Relaxed crystal structures

K4GeTe4 (P-43n), relaxed in r2SCAN+rVV10:
{"group": "P-43n", "cell": {"a": 14.089}, "sites": [["K", "8e", 0.3535, 0.3535, 0.3535], ["K", "24i", 0.3538, 0.1286, 0.0931], ["Ge", "2a", 0, 0, 0], ["Ge", "6c", 0, 0.25, 0.5], ["Te", "8e", 0.1059, 0.1059, 0.1059], ["Te", "24i", 0.1005, 0.3493, 0.3818]]}

Sr4Ga8Ge15 (R3), relaxed in r2SCAN+rVV10:
{"group": "R3", "cell": {"a": 15.097, "c": 18.506}, "sites": [["Sr", "3a", 0, 0, 0], ["Sr", "3a", 0, 0, 0.4971], ["Sr", "9b", -0.0158, 0.2244, 0.2596], ["Sr", "9b", 0.3545, 0.4488, 0.4049], ["Ga", "9b", 0.7498, 0.0006, 0.2463], ["Ga", "3a", 0, 0, 0.1812], ["Ga", "9b", 0.7527, 0.8809, 0.0587], ["Ga", "9b", 0.1444, 0.9778, 0.8568], ["Ga", "9b", 0.8544, 0.8341, 0.6409], ["Ga", "9b", 0.0664, 0.2448, 0.4368], ["Ge", "9b", 0.5861, 0.6684, 0.4158], ["Ge", "3a", 0, 0, 0.8152], ["Ge", "3a", 0, 0, 0.6839], ["Ge", "3a", 0, 0, 0.314], ["Ge", "9b", 0.2476, 0.1259, 0.9374], ["Ge", "9b", 0.7561, 0.8837, 0.5603], ["Ge", "9b", 0.2438, 0.1209, 0.4363], ["Ge", "9b", 0.8588, 0.0273, 0.1391], ["Ge", "9b", 0.9406, 0.1834, 0.0622], ["Ge", "9b", 0.0642, 0.819, 0.9322], ["Ge", "9b", 0.1436, 0.1687, 0.3561], ["Ge", "9b", 0.929, 0.7516, 0.5627]]}

Ba4In8Ge15 (R3), relaxed in r2SCAN+rVV10:
{"group": "R3", "cell": {"a": 15.901, "c": 19.43}, "sites": [["Ba", "3a", 0, 0, 0], ["Ba", "3a", 0, 0, 0.5039], ["Ba", "9b", -0.0065, 0.2351, 0.2536], ["Ba", "9b", 0.3548, 0.4315, 0.4072], ["In", "9b", 0.7516, 0.0023, 0.2491], ["In", "3a", 0, 0, 0.1868], ["In", "9b", 0.7511, 0.8831, 0.0629], ["In", "9b", 0.1458, 0.9792, 0.8586], ["In", "9b", 0.8525, 0.8343, 0.645], ["In", "9b", 0.063, 0.2446, 0.4414], ["Ge", "9b", 0.5881, 0.658, 0.418], ["Ge", "3a", 0, 0, 0.8146], ["Ge", "3a", 0, 0, 0.6904], ["Ge", "3a", 0, 0, 0.3233], ["Ge", "9b", 0.251, 0.13, 0.9423], ["Ge", "9b", 0.7509, 0.8873, 0.5651], ["Ge", "9b", 0.2384, 0.1262, 0.4413], ["Ge", "9b", 0.8647, 0.0373, 0.1399], ["Ge", "9b", 0.9393, 0.1806, 0.0617], ["Ge", "9b", 0.0567, 0.8168, 0.9348], ["Ge", "9b", 0.1392, 0.1619, 0.3604], ["Ge", "9b", 0.9332, 0.7549, 0.5632]]}

K2Sr6Cd7Ge39 (R3), relaxed in r2SCAN+rVV10:
{"group": "R3", "cell": {"a": 15.434, "c": 18.827}, "sites": [["K", "3a", 0, 0, -0.0026], ["K", "3a", 0, 0, 0.4969], ["Sr", "9b", -0.0028, 0.1982, 0.2582], ["Sr", "9b", 0.3351, 0.3874, 0.4025], ["Cd", "9b", 0.7519, 0.0046, 0.2436], ["Cd", "3a", 0, 0, 0.1777], ["Ge", "9b", 0.754, 0.8782, 0.0568], ["Ge", "9b", 0.1415, 0.9791, 0.855], ["Ge", "9b", 0.8531, 0.8434, 0.6396], ["Cd", "9b", 0.0736, 0.2529, 0.4349], ["Ge", "9b", 0.5753, 0.6591, 0.4133], ["Ge", "3a", 0, 0, 0.8123], ["Ge", "3a", 0, 0, 0.6824], ["Ge", "3a", 0, 0, 0.3204], ["Ge", "9b", 0.2466, 0.1262, 0.9355], ["Ge", "9b", 0.7554, 0.8928, 0.5622], ["Ge", "9b", 0.2476, 0.1193, 0.4373], ["Ge", "9b", 0.8561, 0.0284, 0.1302], ["Ge", "9b", 0.938, 0.1819, 0.0576], ["Ge", "9b", 0.0647, 0.8271, 0.9316], ["Ge", "9b", 0.1477, 0.162, 0.3583], ["Ge", "9b", 0.9214, 0.7526, 0.5652]]}

K2Ba6Cd7Sn9Ge30 (R3), relaxed in r2SCAN+rVV10:
{"group": "R3", "cell": {"a": 15.915, "c": 19.36}, "sites": [["K", "3a", 0, 0, 0.0026], ["K", "3a", 0, 0, 0.4988], ["Ba", "9b", -0.0046, 0.2066, 0.2619], ["Ba", "9b", 0.3291, 0.3876, 0.4172], ["Cd", "9b", 0.7542, 0.0015, 0.2507], ["Cd", "3a", 0, 0, 0.1827], ["Sn", "9b", 0.7533, 0.8796, 0.0624], ["Sn", "9b", 0.1452, 0.9779, 0.8588], ["Sn", "9b", 0.8503, 0.8365, 0.6419], ["Cd", "9b", 0.065, 0.2433, 0.4403], ["Ge", "9b", 0.59, 0.6609, 0.417], ["Ge", "3a", 0, 0, 0.813], ["Ge", "3a", 0, 0, 0.6877], ["Ge", "3a", 0, 0, 0.3225], ["Ge", "9b", 0.2507, 0.1309, 0.9425], ["Ge", "9b", 0.7499, 0.8906, 0.5624], ["Ge", "9b", 0.2385, 0.1218, 0.4421], ["Ge", "9b", 0.862, 0.0341, 0.1397], ["Ge", "9b", 0.9326, 0.1774, 0.0621], ["Ge", "9b", 0.058, 0.8156, 0.9342], ["Ge", "9b", 0.1416, 0.1601, 0.3616], ["Ge", "9b", 0.9299, 0.7503, 0.5644]]}

KSr3Cd2Ga3Ge18 (R3), relaxed in r2SCAN+rVV10:
{"group": "R3", "cell": {"a": 15.19, "c": 18.908}, "sites": [["K", "3a", 0, 0, -0.0045], ["K", "3a", 0, 0, 0.5024], ["Sr", "9b", 0.0091, 0.222, 0.2354], ["Sr", "9b", 0.3333, 0.4384, 0.4227], ["Cd", "9b", 0.7491, 0.0016, 0.2502], ["Cd", "3a", 0, 0, 0.177], ["Ge", "9b", 0.7536, 0.8786, 0.0571], ["Ga", "9b", 0.1454, 0.982, 0.8558], ["Ga", "9b", 0.8553, 0.8368, 0.6402], ["Ge", "9b", 0.0632, 0.244, 0.4396], ["Ge", "9b", 0.5836, 0.667, 0.4144], ["Ge", "3a", 0, 0, 0.8117], ["Ge", "3a", 0, 0, 0.684], ["Ge", "3a", 0, 0, 0.3201], ["Ge", "9b", 0.2446, 0.1281, 0.9342], ["Ge", "9b", 0.7545, 0.8834, 0.5617], ["Ge", "9b", 0.2453, 0.1232, 0.4395], ["Ge", "9b", 0.8491, 0.0291, 0.132], ["Ge", "9b", 0.9365, 0.1815, 0.0556], ["Ge", "9b", 0.0709, 0.8295, 0.9333], ["Ge", "9b", 0.1398, 0.1667, 0.3621], ["Ge", "9b", 0.9296, 0.7574, 0.5639]]}

BaSr3In8Ge15 (R3), relaxed in r2SCAN:
{"group": "R3", "cell": {"a": 16.003, "c": 19.521}, "sites": [["Ba", "3a", 0, 0, 0.0002], ["Ba", "3a", 0, 0, 0.5029], ["Sr", "9b", -0.0402, 0.1953, 0.2784], ["Sr", "9b", 0.3778, 0.4673, 0.3978], ["In", "9b", 0.7445, -0.0037, 0.2472], ["In", "3a", 0, 0, 0.1854], ["In", "9b", 0.7523, 0.8867, 0.0649], ["In", "9b", 0.1483, 0.9798, 0.8598], ["In", "9b", 0.8537, 0.831, 0.6445], ["In", "9b", 0.0638, 0.2445, 0.443], ["Ge", "9b", 0.5902, 0.6606, 0.4173], ["Ge", "3a", 0, 0, 0.8164], ["Ge", "3a", 0, 0, 0.6918], ["Ge", "3a", 0, 0, 0.3222], ["Ge", "9b", 0.2512, 0.131, 0.9429], ["Ge", "9b", 0.7519, 0.8854, 0.5663], ["Ge", "9b", 0.2369, 0.1259, 0.4402], ["Ge", "9b", 0.8661, 0.0415, 0.1411], ["Ge", "9b", 0.9409, 0.1822, 0.0616], ["Ge", "9b", 0.057, 0.816, 0.9349], ["Ge", "9b", 0.139, 0.1633, 0.359], ["Ge", "9b", 0.9367, 0.7594, 0.5617]]}

BaSr3In6Ga2Ge15 (R3), relaxed in r2SCAN:
{"group": "R3", "cell": {"a": 15.728, "c": 19.52}, "sites": [["Ba", "3a", 0, 0, -0.0007], ["Ba", "3a", 0, 0, 0.5024], ["Sr", "9b", 0.0304, 0.2535, 0.2142], ["Sr", "9b", 0.3683, 0.4167, 0.3852], ["In", "9b", 0.7585, 0.011, 0.2482], ["Ga", "3a", 0, 0, 0.1876], ["Ga", "9b", 0.7555, 0.8873, 0.0644], ["In", "9b", 0.1399, 0.9684, 0.8587], ["In", "9b", 0.8519, 0.8314, 0.646], ["In", "9b", 0.0607, 0.2463, 0.437], ["Ge", "9b", 0.5842, 0.65, 0.4196], ["Ge", "3a", 0, 0, 0.8137], ["Ge", "3a", 0, 0, 0.6902], ["Ge", "3a", 0, 0, 0.3184], ["Ge", "9b", 0.2463, 0.1238, 0.9402], ["Ge", "9b", 0.7489, 0.8819, 0.5627], ["Ge", "9b", 0.2482, 0.1338, 0.44], ["Ge", "9b", 0.8683, 0.031, 0.1396], ["Ge", "9b", 0.9462, 0.1788, 0.0598], ["Ge", "9b", 0.057, 0.8189, 0.9459], ["Ge", "9b", 0.1399, 0.1629, 0.3598], ["Ge", "9b", 0.9365, 0.7532, 0.5624]]}

BaSr3In5Ga3Ge15 (R3), relaxed in r2SCAN:
{"group": "R3", "cell": {"a": 15.677, "c": 19.245}, "sites": [["Ba", "3a", 0, 0, -0.0012], ["Ba", "3a", 0, 0, 0.5027], ["Sr", "9b", -0.0359, 0.1984, 0.276], ["Sr", "9b", 0.3626, 0.4642, 0.3993], ["Ga", "9b", 0.7453, -0.0038, 0.249], ["In", "3a", 0, 0, 0.185], ["In", "9b", 0.7521, 0.884, 0.0642], ["In", "9b", 0.1506, 0.9794, 0.8583], ["Ga", "9b", 0.8568, 0.8375, 0.6414], ["In", "9b", 0.071, 0.2487, 0.4417], ["Ge", "9b", 0.5839, 0.6642, 0.4084], ["Ge", "3a", 0, 0, 0.8129], ["Ge", "3a", 0, 0, 0.6856], ["Ge", "3a", 0, 0, 0.3223], ["Ge", "9b", 0.2532, 0.1326, 0.944], ["Ge", "9b", 0.7573, 0.8886, 0.5687], ["Ge", "9b", 0.2372, 0.122, 0.4424], ["Ge", "9b", 0.8581, 0.0377, 0.1456], ["Ge", "9b", 0.9357, 0.1814, 0.064], ["Ge", "9b", 0.0584, 0.8098, 0.9329], ["Ge", "9b", 0.1455, 0.1659, 0.3565], ["Ge", "9b", 0.9289, 0.7532, 0.5665]]}

BaSr3In6Ga2Ge15 (R3), relaxed in r2SCAN:
{"group": "R3", "cell": {"a": 15.821, "c": 19.28}, "sites": [["Ba", "3a", 0, 0, 0.001], ["Ba", "3a", 0, 0, 0.501], ["Sr", "9b", -0.0356, 0.1972, 0.2761], ["Sr", "9b", 0.363, 0.4725, 0.3997], ["In", "9b", 0.7437, -0.0078, 0.2468], ["Ga", "3a", 0, 0, 0.1844], ["In", "9b", 0.7531, 0.8854, 0.064], ["In", "9b", 0.1516, 0.9828, 0.858], ["Ga", "9b", 0.8564, 0.8396, 0.6418], ["In", "9b", 0.0682, 0.2475, 0.4419], ["Ge", "9b", 0.5848, 0.6646, 0.4084], ["Ge", "3a", 0, 0, 0.8128], ["Ge", "3a", 0, 0, 0.6857], ["Ge", "3a", 0, 0, 0.3159], ["Ge", "9b", 0.2537, 0.1338, 0.9434], ["Ge", "9b", 0.7573, 0.8876, 0.5684], ["Ge", "9b", 0.238, 0.123, 0.4413], ["Ge", "9b", 0.8717, 0.0388, 0.1426], ["Ge", "9b", 0.9373, 0.1825, 0.0622], ["Ge", "9b", 0.0586, 0.8154, 0.932], ["Ge", "9b", 0.1398, 0.1611, 0.3591], ["Ge", "9b", 0.9308, 0.763, 0.5658]]}

BaSr3In5Ga3Ge15 (R3), relaxed in r2SCAN+rVV10:
{"group": "R3", "cell": {"a": 15.638, "c": 19.045}, "sites": [["Ba", "3a", 0, 0, 0.0012], ["Ba", "3a", 0, 0, 0.5053], ["Sr", "9b", -0.0298, 0.218, 0.2763], ["Sr", "9b", 0.3704, 0.4648, 0.4101], ["In", "9b", 0.748, 0.0008, 0.2503], ["In", "3a", 0, 0, 0.1865], ["In", "9b", 0.7513, 0.8861, 0.0635], ["Ga", "9b", 0.1448, 0.9821, 0.8603], ["In", "9b", 0.8514, 0.8272, 0.6472], ["Ga", "9b", 0.0608, 0.2407, 0.4435], ["Ge", "9b", 0.5938, 0.6691, 0.4268], ["Ge", "3a", 0, 0, 0.8202], ["Ge", "3a", 0, 0, 0.6932], ["Ge", "3a", 0, 0, 0.3239], ["Ge", "9b", 0.2482, 0.1254, 0.9388], ["Ge", "9b", 0.7511, 0.8803, 0.5622], ["Ge", "9b", 0.2351, 0.1206, 0.441], ["Ge", "9b", 0.8661, 0.0432, 0.1405], ["Ge", "9b", 0.9401, 0.187, 0.0614], ["Ge", "9b", 0.0587, 0.8234, 0.9293], ["Ge", "9b", 0.1365, 0.1666, 0.3634], ["Ge", "9b", 0.9383, 0.7584, 0.5628]]}

Sr4Ga8Ge15 (I-42m), relaxed in r2SCAN+rVV10:
{"group": "I-42m", "cell": {"a": 10.6, "c": 10.599}, "sites": [["Sr", "8i", 0.1777, 0.1777, 0.1938], ["Ga", "8i", 0.3666, 0.3666, 0.3646], ["Ga", "8g", 0.2495, 0, 0.5], ["Ge", "4d", 0, 0.5, 0.25], ["Ge", "2a", 0, 0, 0], ["Ge", "8i", 0.4146, 0.4146, 0.1441], ["Ge", "16j", 0.1456, 0.4144, 0.4168]]}
